Relaxed structures: Im-3m Ta(110) on R32 Ni3S2(01-12)

6 cells of Ta(110) on 2 of Ni3S2(01-12), with [1-1-1] along [2-1-10]; the film is strained by −0.3% and −0.8% in the plane and +0.7% along its normal. The learned potential PET-MAD placed the film on the substrate, for up to three pairs of terminations. DFT then relaxed up to 6 Å on each side of the interface, with the rest of the substrate held and the rest of the film rigid, and the same atoms of each slab alone.

The interface (Ni30S20Ta30), relaxed in r2SCAN+rVV10:
80
Lattice="0 5.6594 0 -8.0427 0 0 0 0 38.4" pbc="T T F"
Ni -7.306 4.195 7.248
Ni -3.285 4.195 7.248
Ni -6.576 2.078 7.902
Ni -2.554 2.078 7.902
S -4.617 2.827 8.101
S -0.595 2.827 8.101
S -6.745 0.076 8.472
S -2.724 0.076 8.472
Ni -4.797 4.909 9.052
Ni -0.776 4.909 9.052
Ni -7.906 1.45 9.81
Ni -3.885 1.45 9.81
Ni -6.825 4.935 10.527
Ni -2.803 4.935 10.527
S -4.842 0 11.208
S -0.821 0 11.208
S -6.918 2.824 11.258
S -2.897 2.824 11.258
Ni -4.92 2.106 11.939
Ni -0.899 2.106 11.939
Ni -7.926 4.274 12.659
Ni -3.904 4.274 12.659
Ni -6.91 2.108 13.389
Ni -2.888 2.108 13.389
S -6.954 0 14.108
S -2.933 0 14.108
S -4.915 2.83 14.068
S -0.894 2.83 14.068
Ni -4.96 4.937 14.787
Ni -0.938 4.937 14.787
Ni -7.976 1.432 15.526
Ni -3.939 1.448 15.536
Ni -6.945 4.924 16.223
Ni -2.935 4.926 16.212
S -6.976 2.802 16.902
S -0.974 5.652 16.913
S -2.967 2.838 16.995
S -4.921 5.631 16.955
Ni -4.915 2.096 17.709
Ni -1.065 2.066 17.693
Ni -0.009 4.247 18.291
Ni -3.88 4.283 18.379
Ni -7.009 2.138 19.008
S -7.044 0.035 19.55
Ni -2.924 2.283 19.724
Ni -1.014 0.591 19.822
S -5.071 2.158 19.96
S -0.843 2.938 19.963
Ni -5.731 4.175 20.002
S -3.046 5.403 20.055
Ta -4.515 0.585 21.841
Ta -7.204 2.445 21.814
Ta -1.801 4.302 21.857
Ta -1.857 1.488 22.029
Ta -4.426 3.413 22.033
Ta -7.202 5.282 21.971
Ta -5.853 1.503 24.245
Ta -0.461 3.38 24.244
Ta -0.475 0.559 24.303
Ta -3.157 2.446 24.321
Ta -5.841 4.332 24.301
Ta -3.163 5.279 24.262
Ta -4.499 0.559 26.597
Ta -1.818 1.502 26.597
Ta -7.18 2.446 26.597
Ta -4.499 3.389 26.597
Ta -1.818 4.332 26.597
Ta -7.18 5.275 26.597
Ta -0.477 0.56 28.972
Ta -5.839 1.503 28.972
Ta -3.158 2.446 28.972
Ta -0.477 3.389 28.972
Ta -5.839 4.333 28.972
Ta -3.158 5.276 28.972
Ta -4.498 0.557 31.193
Ta -1.817 1.5 31.193
Ta -7.179 2.443 31.193
Ta -4.498 3.386 31.193
Ta -1.817 4.33 31.193
Ta -7.179 5.273 31.193

The strained slab of Im-3m Ta(110) alone (Ta30), relaxed in r2SCAN+rVV10:
30
Lattice="0 5.6594 0 -8.0427 0 0 0 0 22.4" pbc="T T F"
Ta -4.491 0.57 6.633
Ta -1.81 1.514 6.633
Ta -7.172 2.457 6.633
Ta -4.491 3.4 6.633
Ta -1.81 4.343 6.633
Ta -7.172 5.287 6.633
Ta -0.47 0.57 8.872
Ta -5.831 1.514 8.871
Ta -3.151 2.457 8.871
Ta -0.47 3.4 8.872
Ta -5.831 4.343 8.872
Ta -3.151 5.286 8.872
Ta -4.491 0.57 11.201
Ta -1.81 1.513 11.201
Ta -7.172 2.457 11.201
Ta -4.491 3.4 11.201
Ta -1.81 4.343 11.201
Ta -7.172 5.286 11.201
Ta -0.469 0.571 13.576
Ta -5.831 1.514 13.576
Ta -3.15 2.457 13.576
Ta -0.469 3.4 13.576
Ta -5.831 4.344 13.576
Ta -3.15 5.287 13.576
Ta -4.49 0.568 15.797
Ta -1.809 1.511 15.797
Ta -7.171 2.454 15.797
Ta -4.49 3.397 15.797
Ta -1.809 4.34 15.797
Ta -7.171 5.284 15.797

The interface (Ni30S20Ta30), relaxed in r2SCAN+rVV10:
80
Lattice="0 5.6594 0 -8.0427 0 0 0 0 38.4" pbc="T T F"
S -6.987 0.075 6.905
S -2.965 0.075 6.905
Ni -4.98 5.271 7.565
Ni -0.959 5.271 7.565
Ni -7.711 1.447 8.438
Ni -3.69 1.447 8.438
Ni -6.91 4.856 8.986
Ni -2.889 4.856 8.986
S -4.897 5.641 9.701
S -0.876 5.641 9.701
S -6.881 2.838 9.765
S -2.86 2.838 9.765
Ni -4.906 2.088 10.43
Ni -0.885 2.088 10.43
Ni -7.934 4.27 11.144
Ni -3.912 4.27 11.144
Ni -6.904 2.113 11.881
Ni -2.883 2.113 11.881
S -6.954 0 12.604
S -2.933 0 12.604
S -4.915 2.83 12.564
S -0.894 2.83 12.564
Ni -4.96 4.937 13.283
Ni -0.938 4.937 13.283
Ni -7.965 1.444 14.012
Ni -3.943 1.444 14.012
Ni -6.949 4.937 14.742
Ni -2.927 4.937 14.742
S -4.954 0 15.421
S -0.933 0 15.421
S -6.987 2.817 15.481
S -2.966 2.821 15.478
Ni -4.977 2.073 16.208
Ni -0.976 2.133 16.169
Ni -8.011 4.283 16.863
Ni -3.961 4.279 16.89
Ni -7.002 2.185 17.735
Ni -2.876 2.194 17.799
S -2.714 5.654 18.023
S -7.087 0.071 18.188
Ni -4.854 0.545 18.318
S -4.945 2.886 18.311
S -0.867 2.977 18.391
Ni -1.047 4.902 19.356
Ni -3.555 4.228 19.583
Ni -7.08 0.439 20.337
Ni -7.346 3.193 20.282
Ni -4.762 2.222 20.36
S -4.887 0 20.477
S -1.522 1.031 20.601
Ta -3.162 0.279 22.194
Ta -3.119 3.131 22.201
Ta -5.827 4.109 22.188
Ta -0.435 4.959 22.222
Ta -0.396 2.19 22.331
Ta -5.866 1.322 22.435
Ta -7.155 0.29 24.634
Ta -1.792 1.222 24.605
Ta -4.427 2.211 24.606
Ta -7.132 3.143 24.603
Ta -1.79 4.041 24.573
Ta -4.458 5.021 24.579
Ta -3.118 0.299 26.924
Ta -5.799 1.243 26.924
Ta -0.437 2.186 26.924
Ta -3.118 3.129 26.924
Ta -5.799 4.072 26.924
Ta -0.437 5.016 26.924
Ta -7.14 0.3 29.299
Ta -1.778 1.243 29.299
Ta -4.459 2.187 29.299
Ta -7.14 3.13 29.299
Ta -1.778 4.073 29.299
Ta -4.459 5.016 29.299
Ta -3.119 0.297 31.52
Ta -5.8 1.24 31.52
Ta -0.439 2.183 31.52
Ta -3.119 3.127 31.52
Ta -5.8 4.07 31.52
Ta -0.439 5.013 31.52

The interface (Ni30S20Ta30), relaxed in r2SCAN+rVV10:
80
Lattice="0 5.6594 0 -8.0427 0 0 0 0 38.4" pbc="T T F"
Ni -6.493 2.153 7.23
Ni -2.472 2.153 7.23
S -4.521 2.856 7.42
S -0.499 2.856 7.42
S -6.792 0.067 7.663
S -2.77 0.067 7.663
Ni -4.769 4.9 8.201
Ni -0.748 4.9 8.201
Ni -7.901 1.425 9.051
Ni -3.879 1.425 9.051
Ni -6.812 4.926 9.718
Ni -2.791 4.926 9.718
S -4.836 5.646 10.424
S -0.815 5.646 10.424
S -6.911 2.82 10.497
S -2.89 2.82 10.497
Ni -4.915 2.097 11.172
Ni -0.894 2.097 11.172
Ni -7.905 4.273 11.876
Ni -3.884 4.273 11.876
Ni -6.91 2.108 12.617
Ni -2.888 2.108 12.617
S -6.954 0 13.336
S -2.933 0 13.336
S -4.915 2.83 13.297
S -0.894 2.83 13.297
Ni -4.96 4.937 14.016
Ni -0.938 4.937 14.016
Ni -7.965 1.444 14.745
Ni -3.943 1.444 14.745
Ni -6.94 4.931 15.428
Ni -2.95 4.936 15.505
S -0.877 0.035 16.118
S -6.97 2.842 16.219
S -3.04 2.834 16.164
S -5.012 5.641 16.168
Ni -0.958 2.212 16.823
Ni -5.063 2.058 16.955
Ni -7.819 4.417 17.64
Ni -4.181 4.196 17.669
Ni -2.943 2.104 18.316
S -2.779 5.628 18.431
Ni -7.01 2.283 18.656
S -1.082 3.176 18.803
S -4.89 2.601 19.243
S -7.316 0.216 19.271
Ni -5.977 4.312 19.919
Ni -1.288 4.989 19.915
Ni -3.732 0.348 20.241
Ni -0.991 1.687 20.186
Ta -4.989 2.183 21.711
Ta -7.571 0.217 21.794
Ta -7.667 3.084 21.853
Ta -2.312 3.917 21.964
Ta -2.314 1.09 22.116
Ta -4.932 4.974 22.095
Ta -6.285 1.174 24.222
Ta -0.919 4.938 24.237
Ta -0.899 2.123 24.282
Ta -3.622 3.037 24.25
Ta -6.321 3.995 24.258
Ta -3.608 0.196 24.353
Ta -7.627 0.219 26.595
Ta -2.265 1.162 26.595
Ta -4.946 2.106 26.595
Ta -7.627 3.049 26.595
Ta -2.265 3.992 26.595
Ta -4.946 4.935 26.595
Ta -3.606 0.22 28.97
Ta -6.287 1.163 28.97
Ta -0.925 2.106 28.97
Ta -3.606 3.049 28.97
Ta -6.287 3.993 28.97
Ta -0.925 4.936 28.97
Ta -7.628 0.216 31.191
Ta -2.266 1.16 31.191
Ta -4.947 2.103 31.191
Ta -7.628 3.046 31.191
Ta -2.266 3.99 31.191
Ta -4.947 4.933 31.191
